Relaxed structures: I41/amd Sn(110) on P63/mcm Hf5Ge3(10-10)

10 cells of Sn(110) on 3 of Hf5Ge3(10-10), with [1-10] along [1-210]; the film is strained by +3.6% and −3.9% in the plane and +0.7% along its normal. The learned potential PET-MAD placed the film on the substrate, for up to three pairs of terminations. DFT then relaxed up to 6 Å on each side of the interface, with the rest of the substrate held and the rest of the film rigid, and the same atoms of each slab alone.

The interface (Ge36Hf60Sn60), relaxed in r2SCAN+rVV10:
156
Lattice="0 7.9289 0 -16.5046 0 0 0 0 38.4" pbc="T T F"
Ge -12.375 0.931 6.891
Ge -6.874 0.931 6.891
Ge -1.372 0.931 6.891
Ge -15.131 6.998 6.886
Ge -9.63 6.998 6.886
Ge -4.128 6.998 6.886
Hf -15.129 1.844 6.984
Hf -9.627 1.844 6.984
Hf -4.126 1.844 6.984
Hf -12.382 6.084 6.981
Hf -6.88 6.084 6.981
Hf -1.379 6.084 6.981
Hf -12.379 2.986 8.583
Hf -6.877 2.986 8.583
Hf -1.376 2.986 8.583
Hf -15.129 4.941 8.582
Hf -9.627 4.941 8.582
Hf -4.126 4.941 8.582
Hf -13.755 0.001 9.198
Hf -11.004 0 9.2
Hf -8.254 0.001 9.198
Hf -5.503 0 9.2
Hf -2.752 0.001 9.198
Hf -0.001 0 9.2
Ge -15.126 2.422 9.593
Ge -9.625 2.422 9.593
Ge -4.123 2.422 9.593
Ge -12.376 5.506 9.591
Ge -6.874 5.506 9.591
Ge -1.373 5.506 9.591
Ge -12.379 1.546 11.106
Ge -6.877 1.546 11.106
Ge -1.375 1.546 11.106
Ge -15.128 6.382 11.104
Ge -9.627 6.382 11.104
Ge -4.125 6.382 11.104
Hf -13.755 3.966 11.497
Hf -11.004 3.964 11.499
Hf -8.253 3.966 11.497
Hf -5.503 3.964 11.499
Hf -2.752 3.966 11.497
Hf -0.001 3.964 11.499
Hf -15.129 1.001 12.056
Hf -9.628 1.001 12.056
Hf -4.126 1.001 12.056
Hf -12.379 6.928 12.056
Hf -6.877 6.928 12.056
Hf -1.375 6.928 12.056
Hf -12.379 2.001 13.789
Hf -6.877 2.001 13.789
Hf -1.375 2.001 13.789
Ge -15.129 3.087 13.789
Ge -9.628 3.087 13.789
Ge -4.126 3.087 13.789
Ge -12.379 4.842 13.789
Ge -6.877 4.842 13.789
Ge -1.375 4.842 13.789
Hf -15.129 5.928 13.789
Hf -9.628 5.928 13.789
Hf -4.126 5.928 13.789
Hf -6.875 6.972 15.433
Hf -15.135 0.981 15.486
Hf -9.628 0.976 15.453
Hf -4.125 0.972 15.46
Hf -12.379 6.921 15.507
Hf -1.38 6.932 15.504
Hf -8.258 3.932 16.053
Hf -13.755 3.951 16.113
Hf -11.002 3.956 16.095
Hf -5.501 3.955 16.056
Hf -2.747 3.993 16.092
Hf 0 3.962 16.118
Ge -9.608 6.401 16.429
Ge -12.382 1.515 16.457
Ge -6.87 1.521 16.477
Ge -1.388 1.535 16.462
Ge -15.131 6.389 16.47
Ge -4.147 6.412 16.479
Ge -6.871 5.537 17.779
Ge -4.143 2.405 17.854
Ge -9.588 2.356 17.955
Ge -15.13 2.371 18.056
Ge -12.372 5.509 18.074
Ge -1.398 5.544 18.076
Hf -2.797 0.041 18.447
Hf -0.012 0.002 18.389
Hf -13.746 7.902 18.429
Hf -10.98 7.901 18.398
Hf -8.226 7.879 18.441
Hf -5.526 7.92 18.567
Hf -9.569 4.986 18.789
Hf -12.271 2.923 18.871
Hf -6.908 2.942 18.893
Hf -1.46 2.962 18.899
Hf -15.121 4.937 18.897
Hf -4.192 4.986 18.879
Sn -6.856 5.56 20.486
Sn -4.372 2.292 20.595
Sn -1.349 0.649 20.957
Sn -12.242 0.744 21.018
Sn -9.94 3.168 21.029
Sn -9.652 7.048 21
Sn -15.171 7.126 21.005
Sn -3.941 7.025 21.096
Sn -7.561 1.165 21.183
Sn -13.701 3.554 21.322
Sn -0.167 3.874 21.347
Sn -3.004 4.426 21.994
Sn -5.325 0.74 23.209
Sn -14.362 1.295 23.188
Sn -9.502 5.225 23.235
Sn -12.553 5.349 23.258
Sn -6.413 5.327 23.424
Sn -0.817 1.73 23.535
Sn -15.755 5.586 23.513
Sn -10.471 1.645 23.557
Sn -5.399 3.199 25.237
Sn -12.193 3.296 25.327
Sn -2.434 3.413 25.291
Sn -13.553 7.239 25.328
Sn -10.325 7.209 25.337
Sn -0.75 7.309 25.338
Sn -8.477 3.124 25.377
Sn -15.211 3.278 25.428
Sn -3.7 7.178 25.353
Sn -7.292 7.346 25.368
Sn -16.247 1.32 27.398
Sn -12.946 1.32 27.398
Sn -9.645 1.32 27.398
Sn -6.344 1.32 27.398
Sn -3.043 1.32 27.398
Sn -14.596 5.285 27.398
Sn -11.295 5.285 27.398
Sn -7.994 5.285 27.398
Sn -4.693 5.285 27.398
Sn -1.392 5.285 27.398
Sn -13.773 3.302 29.523
Sn -10.472 3.302 29.523
Sn -7.171 3.302 29.523
Sn -3.87 3.302 29.523
Sn -0.569 3.302 29.523
Sn -15.424 7.266 29.523
Sn -12.123 7.266 29.523
Sn -8.822 7.266 29.523
Sn -5.521 7.266 29.523
Sn -2.22 7.266 29.523
Sn -14.591 1.315 31.558
Sn -11.29 1.315 31.558
Sn -7.989 1.315 31.558
Sn -4.688 1.315 31.558
Sn -1.387 1.315 31.558
Sn -16.241 5.279 31.558
Sn -12.94 5.279 31.558
Sn -9.639 5.279 31.558
Sn -6.338 5.279 31.558
Sn -3.037 5.279 31.558

The strained slab of I41/amd Sn(110) alone (Sn60), relaxed in r2SCAN+rVV10:
60
Lattice="0 7.9289 0 -16.5046 0 0 0 0 24" pbc="T T F"
Sn -16.159 2.626 6.856
Sn -12.859 2.627 6.856
Sn -9.557 2.627 6.856
Sn -6.256 2.627 6.855
Sn -2.956 2.627 6.856
Sn -14.508 6.592 6.856
Sn -11.209 6.592 6.856
Sn -7.907 6.59 6.856
Sn -4.605 6.591 6.856
Sn -1.306 6.591 6.855
Sn -14.484 0.894 8.787
Sn -11.184 0.894 8.786
Sn -7.882 0.893 8.785
Sn -4.582 0.894 8.786
Sn -1.281 0.893 8.785
Sn -16.135 4.858 8.785
Sn -12.833 4.858 8.786
Sn -9.534 4.859 8.785
Sn -6.232 4.858 8.786
Sn -2.931 4.858 8.786
Sn -14.718 2.959 10.986
Sn -11.417 2.958 10.986
Sn -8.116 2.958 10.985
Sn -4.815 2.958 10.986
Sn -1.514 2.958 10.986
Sn -16.369 6.923 10.985
Sn -13.067 6.923 10.986
Sn -9.767 6.923 10.986
Sn -6.466 6.923 10.986
Sn -3.164 6.923 10.986
Sn -16.1 1.193 12.995
Sn -12.8 1.193 12.995
Sn -9.499 1.193 12.995
Sn -6.198 1.193 12.995
Sn -2.897 1.193 12.995
Sn -14.45 5.157 12.995
Sn -11.149 5.157 12.995
Sn -7.848 5.157 12.995
Sn -4.547 5.157 12.995
Sn -1.246 5.157 12.995
Sn -13.627 3.175 15.12
Sn -10.326 3.175 15.12
Sn -7.025 3.175 15.12
Sn -3.724 3.175 15.12
Sn -0.423 3.175 15.12
Sn -15.278 7.139 15.12
Sn -11.977 7.139 15.12
Sn -8.676 7.139 15.12
Sn -5.375 7.139 15.12
Sn -2.074 7.139 15.12
Sn -14.444 1.187 17.155
Sn -11.143 1.187 17.155
Sn -7.843 1.187 17.155
Sn -4.542 1.187 17.155
Sn -1.241 1.187 17.155
Sn -16.095 5.152 17.155
Sn -12.794 5.152 17.155
Sn -9.493 5.152 17.155
Sn -6.192 5.152 17.155
Sn -2.891 5.152 17.155

The interface (Ge36Hf60Sn60), relaxed in r2SCAN+rVV10:
156
Lattice="0 7.9289 0 -16.5046 0 0 0 0 38.4" pbc="T T F"
Hf -12.375 2.806 7.219
Hf -6.874 2.806 7.219
Hf -1.372 2.806 7.219
Hf -15.134 5.124 7.223
Hf -9.633 5.124 7.223
Hf -4.131 5.124 7.223
Hf -11.004 0 7.657
Hf -5.503 0 7.657
Hf -0.001 0 7.657
Ge -12.38 5.49 7.748
Ge -6.878 5.49 7.748
Ge -1.377 5.49 7.748
Hf -13.756 7.926 7.653
Hf -8.255 7.926 7.653
Hf -2.753 7.926 7.653
Ge -15.126 2.437 7.757
Ge -9.624 2.437 7.757
Ge -4.123 2.437 7.757
Ge -12.383 1.51 9.608
Ge -6.882 1.51 9.608
Ge -1.38 1.51 9.608
Ge -15.135 6.416 9.607
Ge -9.633 6.416 9.607
Ge -4.132 6.416 9.607
Hf -13.757 3.966 9.854
Hf -11.006 3.962 9.855
Hf -8.255 3.966 9.854
Hf -5.504 3.962 9.855
Hf -2.754 3.966 9.854
Hf -0.003 3.962 9.855
Hf -15.133 1.032 10.466
Hf -9.631 1.032 10.466
Hf -4.13 1.032 10.466
Hf -12.384 6.893 10.46
Hf -6.883 6.893 10.46
Hf -1.381 6.893 10.46
Hf -12.379 2.001 12.215
Hf -6.877 2.001 12.215
Hf -1.375 2.001 12.215
Ge -15.129 3.087 12.215
Ge -9.628 3.087 12.215
Ge -4.126 3.087 12.215
Ge -12.379 4.842 12.215
Ge -6.877 4.842 12.215
Ge -1.375 4.842 12.215
Hf -15.129 5.928 12.215
Hf -9.628 5.928 12.215
Hf -4.126 5.928 12.215
Hf -15.129 1.001 13.948
Hf -9.628 1.001 13.948
Hf -4.126 1.001 13.948
Hf -12.379 6.928 13.948
Hf -6.877 6.928 13.948
Hf -1.375 6.928 13.948
Hf -13.753 3.969 14.504
Hf -11.004 3.97 14.52
Hf -8.252 3.964 14.524
Hf -5.501 3.959 14.521
Hf -2.752 3.96 14.505
Hf -0.001 3.965 14.486
Ge -1.384 1.548 14.88
Ge -12.372 1.561 14.897
Ge -6.878 1.554 14.922
Ge -15.125 6.381 14.878
Ge -9.625 6.374 14.922
Ge -4.132 6.368 14.901
Ge -15.146 2.425 16.398
Ge -9.633 2.412 16.413
Ge -4.117 2.382 16.41
Ge -12.387 5.547 16.403
Ge -6.87 5.516 16.416
Ge -1.359 5.503 16.403
Hf -13.771 0.019 16.764
Hf -11.018 0.02 16.797
Hf -0.002 0.001 16.756
Hf -8.253 7.927 16.798
Hf -5.487 7.909 16.801
Hf -2.735 7.907 16.771
Hf -1.344 2.98 17.331
Hf -15.154 4.947 17.324
Hf -12.448 3.057 17.386
Hf -4.056 4.872 17.4
Hf -6.855 3.037 17.46
Hf -9.655 4.884 17.473
Ge -1.389 0.906 18.998
Ge -12.434 1.018 18.987
Ge -6.883 0.958 19.014
Hf -12.364 6.207 19.046
Ge -4.075 6.911 19.003
Ge -15.113 7.018 18.992
Ge -9.63 6.973 19.018
Hf -4.135 1.72 19.061
Hf -9.641 1.763 19.052
Hf -15.232 1.873 19.066
Hf -1.277 6.052 19.072
Hf -6.873 6.164 19.055
Sn -2.169 3.576 20.223
Sn -14.32 4.354 20.199
Sn -11.281 3.827 20.296
Sn -8.256 3.963 20.342
Sn -5.229 4.108 20.296
Sn -16.486 7.908 21.296
Sn -13.182 0.039 21.433
Sn -3.281 7.881 21.45
Sn -9.901 0.016 21.579
Sn -6.538 7.894 21.554
Sn -14.972 2.303 22.505
Sn -1.514 5.61 22.606
Sn -5.15 2.245 22.813
Sn -8.356 2.233 22.935
Sn -11.349 5.698 22.885
Sn -11.736 2.26 23.02
Sn -14.623 5.72 23.025
Sn -8.103 5.715 22.95
Sn -4.769 5.695 23.009
Sn -1.876 2.268 23.09
Sn -14.806 0.037 25.103
Sn -16.438 3.961 25.093
Sn -9.874 4.006 25.144
Sn -1.475 7.886 25.111
Sn -6.532 3.905 25.155
Sn -13.195 3.956 25.157
Sn -3.282 4.007 25.161
Sn -11.455 7.911 25.153
Sn -8.125 7.914 25.182
Sn -4.884 7.928 25.15
Sn -14.338 2.124 27.17
Sn -11.037 2.124 27.17
Sn -7.737 2.124 27.17
Sn -4.436 2.124 27.17
Sn -1.135 2.124 27.17
Sn -15.989 6.089 27.17
Sn -12.688 6.089 27.17
Sn -9.387 6.089 27.17
Sn -6.086 6.089 27.17
Sn -2.785 6.089 27.17
Sn -13.515 0.141 29.295
Sn -10.215 0.141 29.295
Sn -6.914 0.141 29.295
Sn -3.613 0.141 29.295
Sn -0.312 0.141 29.295
Sn -15.166 4.106 29.295
Sn -11.865 4.106 29.295
Sn -8.564 4.106 29.295
Sn -5.263 4.106 29.295
Sn -1.962 4.106 29.295
Sn -15.983 2.119 31.33
Sn -12.682 2.119 31.33
Sn -9.381 2.119 31.33
Sn -6.081 2.119 31.33
Sn -2.78 2.119 31.33
Sn -14.333 6.083 31.33
Sn -11.032 6.083 31.33
Sn -7.731 6.083 31.33
Sn -4.43 6.083 31.33
Sn -1.129 6.083 31.33

The interface (Ge36Hf60Sn60), relaxed in r2SCAN+rVV10:
156
Lattice="0 7.9289 0 -16.5046 0 0 0 0 38.4" pbc="T T F"
Ge -15.133 2.413 6.87
Ge -9.631 2.413 6.87
Ge -4.13 2.413 6.87
Ge -12.382 5.519 6.872
Ge -6.88 5.519 6.872
Ge -1.379 5.519 6.872
Hf -13.756 0.007 7.293
Hf -11.007 0 7.292
Hf -8.254 0.007 7.293
Hf -5.505 0 7.292
Hf -2.753 0.007 7.293
Hf -0.004 0 7.292
Hf -12.381 2.96 7.796
Hf -6.88 2.96 7.796
Hf -1.378 2.96 7.796
Hf -15.135 4.976 7.784
Hf -9.634 4.976 7.784
Hf -4.132 4.976 7.784
Ge -12.379 0.911 9.579
Ge -6.878 0.911 9.579
Ge -1.376 0.911 9.579
Hf -15.129 1.995 9.602
Hf -9.627 1.995 9.602
Hf -4.126 1.995 9.602
Hf -12.38 5.937 9.602
Hf -6.879 5.937 9.602
Hf -1.377 5.937 9.602
Ge -15.129 7.018 9.576
Ge -9.627 7.018 9.576
Ge -4.126 7.018 9.576
Hf -12.378 2.974 11.323
Hf -6.877 2.974 11.323
Hf -1.375 2.974 11.323
Hf -15.13 4.958 11.324
Hf -9.628 4.958 11.324
Hf -4.126 4.958 11.324
Hf -13.754 0 11.884
Hf -11.003 0 11.884
Hf -8.252 0 11.884
Hf -5.502 0 11.884
Hf -2.751 0 11.884
Hf 0 0 11.884
Ge -15.129 2.421 12.269
Ge -9.628 2.421 12.269
Ge -4.126 2.421 12.269
Ge -12.379 5.508 12.269
Ge -6.877 5.508 12.269
Ge -1.375 5.508 12.269
Ge -12.379 1.543 13.789
Ge -6.877 1.543 13.789
Ge -1.375 1.543 13.789
Ge -15.129 6.386 13.789
Ge -9.628 6.386 13.789
Ge -4.126 6.386 13.789
Hf -13.754 3.965 14.173
Hf -11.003 3.965 14.173
Hf -8.252 3.965 14.173
Hf -5.502 3.965 14.173
Hf -2.751 3.965 14.173
Hf 0 3.965 14.173
Hf -4.125 0.994 14.744
Hf -12.379 6.935 14.738
Hf -15.128 1.001 14.771
Hf -9.632 0.997 14.766
Hf -6.872 6.933 14.759
Hf -1.376 6.928 14.765
Hf -6.886 2.016 16.437
Hf -1.37 2.012 16.428
Hf -15.135 5.923 16.429
Hf -9.619 5.92 16.434
Hf -12.377 2.038 16.46
Ge -15.133 3.129 16.497
Ge -9.629 3.115 16.484
Ge -4.124 3.078 16.487
Ge -6.875 4.821 16.481
Ge -1.372 4.805 16.496
Ge -12.38 4.858 16.485
Hf -4.125 5.898 16.458
Hf -4.138 0.904 18.09
Hf -12.372 7.041 18.081
Hf -15.12 1.08 18.203
Hf -9.635 1.072 18.209
Hf -6.876 6.89 18.174
Hf -1.38 6.864 18.188
Hf -5.518 3.903 18.814
Hf -2.751 3.869 18.839
Hf -10.988 4.042 18.815
Hf -8.254 3.978 18.841
Hf -13.752 4.072 18.835
Hf 0.001 3.972 18.91
Ge -6.873 1.424 19.036
Ge -1.374 1.401 19.001
Ge -15.126 6.537 19.006
Ge -9.642 6.526 19.025
Ge -12.39 1.596 19.135
Ge -4.113 6.345 19.129
Sn -4.232 2.156 20.931
Sn -12.278 5.792 20.925
Sn -10.164 1.916 21.047
Sn -14.594 2.075 20.996
Sn -1.919 5.903 20.99
Sn -6.337 6.034 21.011
Sn -1.119 2.55 21.414
Sn -7.132 2.799 21.41
Sn -9.361 5.223 21.412
Sn -15.41 5.404 21.43
Sn -8.213 0.045 22.798
Sn -11.76 7.902 22.937
Sn -4.829 0.087 22.965
Sn -1.666 0.113 23.045
Sn -3.22 4.153 23.04
Sn -14.88 7.863 23.037
Sn -13.323 3.835 23.065
Sn -10.308 3.581 23.608
Sn -6.223 4.425 23.637
Sn -0.057 3.96 23.894
Sn -10.925 6.076 25.241
Sn -8.689 1.844 25.328
Sn -5.622 1.937 25.25
Sn -2.517 2.05 25.291
Sn -14.047 5.958 25.293
Sn -7.848 6.168 25.335
Sn -15.328 1.793 25.357
Sn -12.269 1.919 25.356
Sn -4.215 6.07 25.35
Sn -1.149 6.201 25.358
Sn -16.485 0.027 27.364
Sn -13.184 0.027 27.364
Sn -9.883 0.027 27.364
Sn -6.582 0.027 27.364
Sn -3.281 0.027 27.364
Sn -14.835 3.991 27.364
Sn -11.534 3.991 27.364
Sn -8.233 3.991 27.364
Sn -4.932 3.991 27.364
Sn -1.631 3.991 27.364
Sn -14.012 2.009 29.489
Sn -10.711 2.009 29.489
Sn -7.41 2.009 29.489
Sn -4.109 2.009 29.489
Sn -0.808 2.009 29.489
Sn -15.662 5.973 29.489
Sn -12.361 5.973 29.489
Sn -9.06 5.973 29.489
Sn -5.759 5.973 29.489
Sn -2.458 5.973 29.489
Sn -14.829 0.021 31.524
Sn -11.528 0.021 31.524
Sn -8.227 0.021 31.524
Sn -4.926 0.021 31.524
Sn -1.625 0.021 31.524
Sn -16.479 3.986 31.524
Sn -13.178 3.986 31.524
Sn -9.878 3.986 31.524
Sn -6.577 3.986 31.524
Sn -3.276 3.986 31.524
